Relaxed crystal structures

MoO3 (P63/mcm), relaxed in r2SCAN+U:
{"group": "P6_3/mcm", "cell": {"a": 7.529, "c": 7.412}, "sites": [["Mo", "6g", 0.4528, 0, 0.25], ["O", "6f", 0.5, 0, 0], ["O", "12j", 0.42, 0.2128, 0.25]]}

WMoO6 (Pc), relaxed in r2SCAN+U:
{"group": "Pn", "cell": {"a": 7.356, "b": 7.487, "c": 7.729, "beta": 91}, "sites": [["Mo", "2a", 0.251, 0.7705, 0.289], ["Mo", "2a", 0.7516, 0.7227, 0.2146], ["W", "2a", 0.2297, 0.7796, 0.7826], ["W", "2a", 0.7302, 0.7272, 0.7143], ["O", "2a", 0.9832, 0.7868, 0.2101], ["O", "2a", -0.0181, 0.7143, 0.7844], ["O", "2a", 0.9809, 0.2139, 0.2181], ["O", "2a", -0.0157, 0.2873, 0.7882], ["O", "2a", 0.2653, 0.007, 0.2868], ["O", "2a", 0.6982, 0.4911, 0.7135], ["O", "2a", 0.1893, 0.0087, 0.7295], ["O", "2a", 0.774, 0.4933, 0.2699], ["O", "2a", 0.2694, 0.7907, 0.0058], ["O", "2a", 0.6962, 0.7098, 0.9954], ["O", "2a", 0.2688, 0.23, 0.9955], ["O", "2a", 0.6964, 0.2703, 0.0037]]}

NaMo2O6 (P4/n), relaxed in r2SCAN+U:
{"group": "P4/n", "origin": 2, "cell": {"a": 5.355, "c": 7.756}, "sites": [["Na", "2a", 0.25, 0.75, 0], ["Mo", "2c", 0.25, 0.25, 0.2727], ["Mo", "2c", 0.25, 0.25, 0.7604], ["O", "2c", 0.25, 0.25, 0.5038], ["O", "2c", 0.25, 0.25, 0.9998], ["O", "8g", 0.5312, 0.4671, 0.2464]]}

V2MoO8 (Pmn21), no spin, relaxed in r2SCAN+U:
{"group": "Pmn2_1", "cell": {"a": 18.727, "b": 4.262, "c": 3.659}, "sites": [["Mo", "2a", 0, 0.0914, 0.03], ["V", "4b", 0.1894, 0.8925, -0.0249], ["O", "2a", 0, 0.4884, 0.021], ["O", "2a", 0, 0.9905, 0.5037], ["O", "4b", 0.0986, 0.0042, -0.0189], ["O", "4b", 0.1873, 0.5229, -0.0248], ["O", "4b", 0.2087, 0.9897, 0.4763]]}

V2Mo3O14 (Pmn21), relaxed in r2SCAN+U:
{"group": "Pmn2_1", "cell": {"a": 33.378, "b": 4.114, "c": 3.758}, "sites": [["Mo", "2a", 0, 0.9141, 0.035], ["Mo", "4b", 0.1102, 0.0931, 0.0385], ["V", "4b", 0.2167, 0.8981, 0.9673], ["O", "2a", 0, 0.5005, 0.0119], ["O", "2a", 0, -0.0092, 0.4976], ["O", "4b", 0.0552, 0.0034, 0.9804], ["O", "4b", 0.1098, 0.5068, 0.0152], ["O", "4b", 0.1108, 0.0157, 0.5], ["O", "4b", 0.1654, 0.0051, 0.9776], ["O", "4b", 0.2156, 0.5145, 0.9687], ["O", "4b", 0.2268, 0.9872, 0.4712]]}

V2Mo3O14 (Pc), relaxed in r2SCAN+U:
{"group": "Pc", "cell": {"a": 5.508, "b": 33.217, "c": 7.442, "beta": 132.47}, "sites": [["V", "2a", 0, 0.2163, 0], ["V", "2a", 0.0013, 0.2156, 0.4994], ["V", "2a", 0.2019, 0.2839, 0.8493], ["V", "2a", 0.2029, 0.2841, 0.3517], ["Mo", "2a", 0.0014, 0.391, 0.2936], ["Mo", "2a", 0.0318, 0.0015, 0.0507], ["Mo", "2a", 0.1712, 0.4989, 0.3702], ["Mo", "2a", 0.2014, 0.1094, 0.1436], ["Mo", "2a", 0.2113, 0.1096, 0.6387], ["Mo", "2a", 0.9922, 0.3899, 0.779], ["O", "2a", 0.0574, 0.1035, 0.2943], ["O", "2a", 0.0654, 0.445, 0.2549], ["O", "2a", 0.0869, 0.2275, 0.2937], ["O", "2a", 0.0947, 0.0548, 0.5928], ["O", "2a", 0.0944, 0.1644, 0.0687], ["O", "2a", 0.0955, 0.2255, 0.7995], ["O", "2a", 0.0959, 0.3355, 0.7849], ["O", "2a", 0.0966, 0.4913, 0.5647], ["O", "2a", 0.1021, 0.4451, 0.8465], ["O", "2a", 0.1041, 0.3357, 0.3243], ["O", "2a", 0.1065, 0.0086, 0.32], ["O", "2a", 0.1116, 0.1642, 0.5423], ["O", "2a", 0.111, 0.2744, 0.0556], ["O", "2a", 0.1125, 0.2725, 0.558], ["O", "2a", 0.144, 0.055, 0.0449], ["O", "2a", 0.1451, 0.3966, 0.5884], ["O", "2a", 0.2264, 0.1162, 0.8797], ["O", "2a", 0.5852, 0.3894, 0.1139], ["O", "2a", 0.5848, 0.3924, 0.5195], ["O", "2a", 0.5906, 0.2852, 0.0454], ["O", "2a", 0.5906, 0.4975, 0.5667], ["O", "2a", 0.5919, 0.2844, 0.5456], ["O", "2a", 0.6114, 0.2159, 0.8039], ["O", "2a", 0.6122, 0.2144, 0.3081], ["O", "2a", 0.6127, 0.0034, 0.828], ["O", "2a", 0.6171, 0.1114, 0.3803], ["O", "2a", 0.6186, 0.1067, 0.7863], ["O", "2a", 0.9773, 0.3837, 0.0052]]}

V2Mo3O14 (P1), relaxed in r2SCAN+U:
{"group": "P1", "cell": {"a": 5.488, "b": 33.281, "c": 7.434, "alpha": 90.06, "beta": 132.61, "gamma": 89.96}, "sites": [["V", "1a", 0, 0.2163, 0], ["V", "1a", 0.0197, 0.784, 0.5108], ["V", "1a", -0.0003, 0.2159, 0.4988], ["V", "1a", 0.0208, 0.7846, 1.0103], ["V", "1a", 0.1997, 0.2841, 0.8489], ["V", "1a", 0.2208, 0.7163, 0.3595], ["V", "1a", 0.2007, 0.2843, 0.3508], ["V", "1a", 0.2203, 0.716, 0.8608], ["Mo", "1a", 0.0041, 0.3912, 0.296], ["Mo", "1a", 0.0246, 0.6091, 0.805], ["Mo", "1a", 0.0398, 0.0016, 0.063], ["Mo", "1a", 0.0281, 0.9989, 0.5458], ["Mo", "1a", 0.1921, 0.4992, 0.3774], ["Mo", "1a", 0.1804, 0.5012, 0.883], ["Mo", "1a", 0.1958, 0.1094, 0.1401], ["Mo", "1a", 0.2158, 0.8909, 0.6523], ["Mo", "1a", 0.2079, 0.1098, 0.6356], ["Mo", "1a", 0.2262, 0.8908, 0.1466], ["Mo", "1a", 0.9944, 0.3904, 0.7803], ["Mo", "1a", 1.0131, 0.6102, 0.2885], ["O", "1a", 0.0488, 0.1042, 0.2895], ["O", "1a", 0.0671, 0.8957, 0.8007], ["O", "1a", 0.0664, 0.4455, 0.2628], ["O", "1a", 0.0929, 0.555, 0.7701], ["O", "1a", 0.0864, 0.2275, 0.2938], ["O", "1a", 0.1082, 0.7728, 0.8053], ["O", "1a", 0.0985, 0.0548, 0.5896], ["O", "1a", 0.111, 0.9454, 0.096], ["O", "1a", 0.0963, 0.1645, 0.0678], ["O", "1a", 0.1125, 0.8358, 0.5759], ["O", "1a", 0.0941, 0.2258, 0.7988], ["O", "1a", 0.1134, 0.7744, 0.3093], ["O", "1a", 0.0952, 0.3357, 0.7882], ["O", "1a", 0.1191, 0.6645, 0.2986], ["O", "1a", 0.1954, 0.4926, 0.6139], ["O", "1a", 0.0414, 0.5078, 0.0373], ["O", "1a", 0.1038, 0.4454, 0.8419], ["O", "1a", 0.1164, 0.5548, 0.349], ["O", "1a", 0.1038, 0.3359, 0.3216], ["O", "1a", 0.1201, 0.6644, 0.8307], ["O", "1a", 0.1788, 0.0077, 0.3565], ["O", "1a", 0.0253, 0.9927, 0.7794], ["O", "1a", 0.1055, 0.1643, 0.5411], ["O", "1a", 0.1294, 0.836, 0.0554], ["O", "1a", 0.1085, 0.2743, 0.0548], ["O", "1a", 0.1298, 0.7259, 0.5658], ["O", "1a", 0.1109, 0.2728, 0.5574], ["O", "1a", 0.1303, 0.7275, 0.0675], ["O", "1a", 0.1331, 0.055, 0.0406], ["O", "1a", 0.159, 0.9455, 0.5606], ["O", "1a", 0.1528, 0.3957, 0.5931], ["O", "1a", 0.1714, 0.6041, 0.1014], ["O", "1a", 0.2267, 0.1157, 0.879], ["O", "1a", 0.2438, 0.8851, 0.3897], ["O", "1a", 0.5857, 0.3896, 0.1169], ["O", "1a", 0.6059, 0.61, 0.6253], ["O", "1a", 0.5849, 0.3926, 0.5183], ["O", "1a", 0.6038, 0.6084, 0.026], ["O", "1a", 0.5909, 0.2853, 0.0462], ["O", "1a", 0.6119, 0.7153, 0.5564], ["O", "1a", 0.6044, 0.4981, 0.5314], ["O", "1a", 0.6006, 0.5022, 0.1163], ["O", "1a", 0.5922, 0.2845, 0.546], ["O", "1a", 0.6118, 0.7154, 0.0564], ["O", "1a", 0.6089, 0.2157, 0.8029], ["O", "1a", 0.6286, 0.7842, 0.3142], ["O", "1a", 0.6082, 0.2149, 0.306], ["O", "1a", 0.6293, 0.7857, 0.8168], ["O", "1a", 0.6197, 0.003, 0.8761], ["O", "1a", 0.616, 0.9973, 0.2877], ["O", "1a", 0.6142, 0.1107, 0.3794], ["O", "1a", 0.6338, 0.889, 0.8916], ["O", "1a", 0.6172, 0.1076, 0.7823], ["O", "1a", 0.6357, 0.8934, 0.2943], ["O", "1a", 0.9765, 0.385, 0.0057], ["O", "1a", 0.9946, 0.6158, 0.5134]]}

V2Mo3O14 (Pna21), relaxed in r2SCAN+U:
{"group": "Pna2_1", "cell": {"a": 30.447, "b": 6.598, "c": 5.352}, "sites": [["Mo", "4a", 0.0202, 0.3109, 0.28], ["Mo", "4a", 0.0823, 0.0358, 0.7821], ["Mo", "4a", 0.1247, 0.658, 0.2839], ["V", "4a", 0.18, 0.3779, 0.7699], ["V", "4a", 0.2117, 0.0436, 0.2525], ["O", "4a", 0.9962, 0.5259, 0.0223], ["O", "4a", 0.0546, 0.1427, 0.4465], ["O", "4a", 0.0467, 0.199, 0.9488], ["O", "4a", 0.1007, 0.8765, 0.0227], ["O", "4a", 0.1073, 0.8194, 0.5239], ["O", "4a", 0.1574, 0.4843, 0.4535], ["O", "4a", 0.1519, 0.5405, 0.9383], ["O", "4a", 0.1979, 0.2149, 0.0171], ["O", "4a", 0.2031, 0.1471, 0.5255], ["O", "4a", 0.0269, 0.8352, 0.7387], ["O", "4a", 0.0777, 0.5104, 0.2307], ["O", "4a", 0.1272, 0.1936, 0.7378], ["O", "4a", 0.1813, 0.8327, 0.2229], ["O", "4a", 0.2309, 0.4974, 0.7264]]}

V2Mo3O14 (P2/c), relaxed in r2SCAN+U:
{"group": "P2/c", "cell": {"a": 7.914, "b": 4.191, "c": 17.066, "beta": 108.71}, "sites": [["V", "4g", 0.4152, 0.1052, 0.4116], ["Mo", "2e", 0, 0.8989, 0.25], ["Mo", "4g", 0.214, 0.0971, 0.5861], ["O", "2a", 0, 0, 0], ["O", "2e", 0, 0.4948, 0.25], ["O", "4g", 0.122, 0.0236, 0.6702], ["O", "4g", 0.2085, 0.0059, 0.8338], ["O", "4g", 0.2101, 0.4988, 0.0822], ["O", "4g", 0.3491, 0.0006, 0.0048], ["O", "4g", 0.41, 0.4818, 0.4106], ["O", "4g", 0.4441, 0.0038, 0.1523]]}
